Relaxed structures: P21/c La2SiO5(100) on Cmcm AgCuS(001)

2 cells of La2SiO5(100) on 8 of AgCuS(001), with [010] along [1-10]; the film is strained by +3.8% and −3.2% in the plane and +0.1% along its normal. The learned potential PET-MAD placed the film on the substrate, for up to three pairs of terminations. DFT then relaxed up to 6 Å on each side of the interface, with the rest of the substrate held and the rest of the film rigid, and the same atoms of each slab alone.

The interface (Ag48Cu48La48O120S48Si24), relaxed in r2SCAN+rVV10:
336
Lattice="7.7853 0 0 0.1661 13.579 0 0 0 64" pbc="T T F"
S 0.767 6.334 7.319
S 4.743 13.123 7.319
S 2.717 3.165 7.387
S 4.51 6.316 7.38
S 6.693 9.954 7.387
S 0.701 13.105 7.38
Cu 1.419 1.466 7.67
Cu 5.395 8.256 7.67
Cu 4.026 1.543 7.827
Cu 0.216 8.332 7.827
Cu 2.586 5.333 7.874
Cu 6.537 5.889 7.867
Cu 6.561 12.122 7.874
Cu 2.727 12.679 7.867
Ag 4.674 4.073 9.13
Ag 0.864 10.863 9.13
Ag 7.481 0.446 9.485
Ag 1.484 3.445 9.491
Ag 3.671 7.236 9.485
Ag 5.459 10.234 9.491
Ag 0.589 6.497 9.824
Ag 4.564 13.286 9.824
S 2.595 0.761 11.525
Cu 4.434 2.026 11.537
Cu 6.372 5.327 11.522
S 6.571 7.551 11.525
Cu 0.625 8.816 11.537
Cu 2.563 12.117 11.522
S 6.414 0.891 11.619
Cu 0.664 1.894 11.586
S 0.548 4.159 11.616
S 4.438 4.245 11.603
Cu 2.44 5.416 11.604
S 2.604 7.68 11.619
Cu 4.64 8.683 11.586
S 4.523 10.948 11.616
S 0.628 11.035 11.603
Cu 6.415 12.205 11.604
Ag 0 0 13.489
Ag 3.893 0 13.489
Ag 1.988 3.395 13.489
Ag 5.88 3.395 13.489
Ag 0.083 6.79 13.489
Ag 3.976 6.79 13.489
Ag 2.071 10.184 13.489
Ag 5.963 10.184 13.489
Cu 1.232 1.558 15.518
Cu 5.125 1.558 15.518
S 3.163 2.707 15.518
S 7.055 2.707 15.518
Cu 3.22 4.953 15.518
Cu 7.113 4.953 15.518
S 1.258 6.102 15.518
S 5.15 6.102 15.518
Cu 1.315 8.347 15.518
Cu 5.208 8.347 15.518
S 3.246 9.496 15.518
S 7.138 9.496 15.518
Cu 3.303 11.742 15.518
Cu 7.196 11.742 15.518
S 1.341 12.891 15.518
S 5.233 12.891 15.518
Ag 0 0 17.546
Ag 3.893 0 17.546
Ag 1.988 3.395 17.546
Ag 5.88 3.395 17.546
Ag 0.083 6.79 17.546
Ag 3.976 6.79 17.546
Ag 2.071 10.184 17.546
Ag 5.963 10.184 17.546
S 2.718 0.688 19.574
S 6.611 0.688 19.574
Cu 0.756 1.837 19.574
Cu 4.648 1.837 19.574
S 0.813 4.083 19.574
S 4.706 4.083 19.574
Cu 2.744 5.232 19.574
Cu 6.636 5.232 19.574
S 2.801 7.477 19.574
S 6.694 7.477 19.574
Cu 0.839 8.626 19.574
Cu 4.731 8.626 19.574
S 0.896 10.872 19.574
S 4.789 10.872 19.574
Cu 2.826 12.021 19.574
Cu 6.719 12.021 19.574
Ag 0 0 21.602
Ag 3.893 0 21.602
Ag 1.988 3.395 21.602
Ag 5.88 3.395 21.602
Ag 0.083 6.79 21.602
Ag 3.976 6.79 21.602
Ag 2.071 10.184 21.602
Ag 5.963 10.184 21.602
Cu 1.232 1.558 23.63
Cu 5.125 1.558 23.63
S 3.163 2.707 23.63
S 7.055 2.707 23.63
Cu 3.22 4.953 23.63
Cu 7.113 4.953 23.63
S 1.258 6.102 23.63
S 5.15 6.102 23.63
Cu 1.315 8.347 23.63
Cu 5.208 8.347 23.63
S 3.246 9.496 23.63
S 7.138 9.496 23.63
Cu 3.303 11.742 23.63
Cu 7.196 11.742 23.63
S 1.341 12.891 23.63
S 5.233 12.891 23.63
Ag 3.619 0.119 25.445
Ag 3.796 6.968 25.529
Ag 5.88 10.285 25.593
Ag 1.917 10.239 25.692
Ag 0.296 13.575 25.748
Ag 1.91 3.483 25.753
Ag 0.218 6.441 25.859
Ag 6.792 3.549 25.965
S 4.451 4.393 26.95
Cu 4.487 2.085 27.092
S 2.473 0.976 27.42
S 4.475 11.189 27.395
S 6.443 0.959 27.514
S 2.419 7.625 27.456
S 6.425 7.577 27.495
Cu 4.368 8.869 27.523
Cu 2.462 12.322 27.496
Cu 6.438 12.278 27.584
Cu 2.358 5.389 27.691
Cu 0.495 8.847 27.662
Cu 0.587 2.156 27.762
Cu 6.324 5.316 27.913
S 0.615 11.084 27.866
S 0.535 4.293 28.363
Ag 4.476 13.341 29.126
Ag 3.93 3.673 29.185
Ag 4.305 6.602 29.237
Ag 6.311 10.069 29.237
Ag 2.294 10.172 29.432
Ag 7.091 7.357 29.84
Ag 7.015 0.737 29.894
Ag 1.362 2.957 30.283
S 4.231 9.013 30.283
S 4.173 1.775 30.59
O 7.665 0.342 31.894
O 7.542 7.397 31.864
La 2.372 0.331 32.42
O 5.194 6.167 32.392
O 1.603 2.552 32.456
La 5.211 3.867 32.484
La 2.937 7.23 32.496
La 5.239 10.748 32.542
O 5.323 13.053 32.605
O 7.558 10.903 32.767
O 7.455 4.413 32.872
Si 6.346 7.226 32.925
O 2.491 11.606 32.941
Si 6.461 0.377 33.002
O 2.409 4.981 33.026
O 1.785 9.058 33.007
Si 1.166 3.921 33.216
O 5.314 8.499 33.222
O 5.835 1.847 33.346
Si 1.262 10.552 33.277
O 7.099 0.036 34.495
O 6.917 6.99 34.47
O 2.861 0.527 34.645
O 1.141 3.647 34.847
O 4.869 3.955 34.78
O 3.07 7.232 34.808
O 4.989 10.762 34.842
O 1.183 10.595 34.938
La 4.925 1.676 35.592
La 2.99 5.054 35.709
La 1.084 8.225 35.746
La 5.013 8.453 35.656
La 3.082 11.87 35.704
La 6.926 4.835 35.751
La 7.019 11.606 35.839
La 0.968 1.415 35.863
O 6.83 2.541 36.67
O 0.999 6.004 36.678
O 6.974 9.313 36.688
O 3.063 2.81 36.83
O 4.931 6.263 36.82
O 3.136 9.635 36.828
O 1.15 12.788 36.774
O 5.003 13.091 36.822
O 1.435 1.472 38.288
O 6.518 4.881 38.279
O 1.518 8.261 38.288
O 6.601 11.671 38.279
Si 2.584 2.645 38.385
Si 5.376 6.051 38.38
Si 2.667 9.434 38.385
Si 5.459 12.841 38.38
O 6.147 0.52 38.994
O 1.749 3.902 39.009
O 6.23 7.31 38.994
O 1.832 10.691 39.009
La 7.147 2.748 39.168
La 0.806 6.132 39.167
La 7.23 9.538 39.168
La 0.889 12.921 39.167
O 3.829 2.397 39.364
O 4.143 5.753 39.358
O 3.913 9.187 39.364
O 4.226 12.542 39.358
O 0.172 1.193 40.922
O 7.726 4.627 40.929
O 0.255 7.982 40.922
O 7.809 11.416 40.929
La 4.642 0.844 41.119
La 3.274 4.251 41.121
La 4.725 7.633 41.119
La 3.357 11.041 41.121
O 5.638 3.068 41.295
O 2.336 6.48 41.279
O 5.721 9.858 41.295
O 2.419 13.27 41.279
Si 1.417 0.948 41.902
Si 6.492 4.328 41.907
Si 1.5 7.738 41.902
Si 6.575 11.118 41.907
O 2.564 2.123 42.001
O 5.349 5.498 42.005
O 2.647 8.912 42.001
O 5.432 12.288 42.005
O 0.974 0.738 43.466
O 6.932 4.145 43.473
O 1.057 7.528 43.466
O 7.015 10.934 43.473
O 4.876 1.042 43.574
O 3.051 4.424 43.581
O 4.959 7.831 43.574
O 3.134 11.213 43.581
La 2.98 2.207 44.474
La 4.963 5.604 44.474
La 3.063 8.997 44.474
La 5.046 12.393 44.474
La 6.871 1.912 44.614
La 1.07 5.304 44.616
La 6.954 8.701 44.614
La 1.153 12.093 44.616
O 0.999 3.088 45.509
O 6.959 6.469 45.512
O 1.082 9.877 45.509
O 7.042 13.258 45.512
O 4.899 3.369 45.615
O 3.074 6.775 45.623
O 4.982 10.159 45.615
O 3.157 13.564 45.623
O 6.482 2.013 47.081
O 1.483 5.393 47.09
O 6.566 8.802 47.081
O 1.566 12.182 47.09
Si 5.341 3.183 47.181
Si 2.633 6.566 47.186
Si 5.424 9.972 47.181
Si 2.716 13.356 47.186
O 1.714 1.034 47.81
O 6.195 4.442 47.795
O 1.797 7.823 47.81
O 6.278 11.231 47.795
La 0.771 3.264 47.968
La 7.194 6.67 47.969
La 0.854 10.053 47.968
La 7.277 13.459 47.969
O 4.107 2.884 48.16
O 3.877 6.318 48.165
O 4.19 9.674 48.16
O 3.961 13.108 48.165
O 7.691 1.758 49.731
O 0.22 5.114 49.723
O 7.774 8.548 49.731
O 0.303 11.904 49.723
La 3.239 1.383 49.923
La 4.69 4.765 49.921
La 3.322 8.173 49.923
La 4.773 11.555 49.921
O 5.602 0.2 50.097
O 2.301 3.612 50.08
O 5.686 6.99 50.097
O 2.384 10.402 50.08
Si 6.457 1.46 50.708
Si 1.465 4.87 50.703
Si 6.54 8.249 50.708
Si 1.548 11.659 50.703
O 5.314 2.63 50.806
O 2.612 6.044 50.802
O 5.397 9.419 50.806
O 2.695 12.834 50.802
O 0.99 4.653 52.249
O 1.073 11.443 52.249
O 6.933 1.243 52.254
O 7.016 8.033 52.254
O 2.978 1.564 52.376
O 4.958 4.958 52.377
O 3.061 8.353 52.376
O 5.041 11.748 52.377
La 4.849 2.721 53.266
La 3.1 6.118 53.254
La 4.932 9.51 53.266
La 3.183 12.907 53.254
La 1.026 2.438 53.455
La 6.919 5.837 53.472
La 1.11 9.228 53.455
La 7.003 12.626 53.472
O 2.846 3.947 54.335
O 2.929 10.736 54.335
O 1.034 0.116 54.368
O 5.024 0.556 54.361
O 6.849 3.504 54.362
O 1.117 6.905 54.368
O 5.107 7.346 54.361
O 6.932 10.294 54.362
O 1.637 2.357 55.92
O 6.311 5.741 55.931
O 1.72 9.146 55.92
O 6.394 12.531 55.931
Si 5.224 0.264 55.995
Si 2.668 3.647 55.969
Si 5.307 7.053 55.995
Si 2.751 10.437 55.969
O 3.721 0.049 56.53
O 4.184 3.415 56.463
O 3.804 6.838 56.53
O 4.267 10.204 56.463
La 1.37 0.178 56.621
La 6.518 3.563 56.615
La 1.453 6.968 56.621
La 6.601 10.353 56.615
O 6.231 1.334 56.715
O 1.713 4.739 56.717
O 6.314 8.123 56.715
O 1.796 11.528 56.717
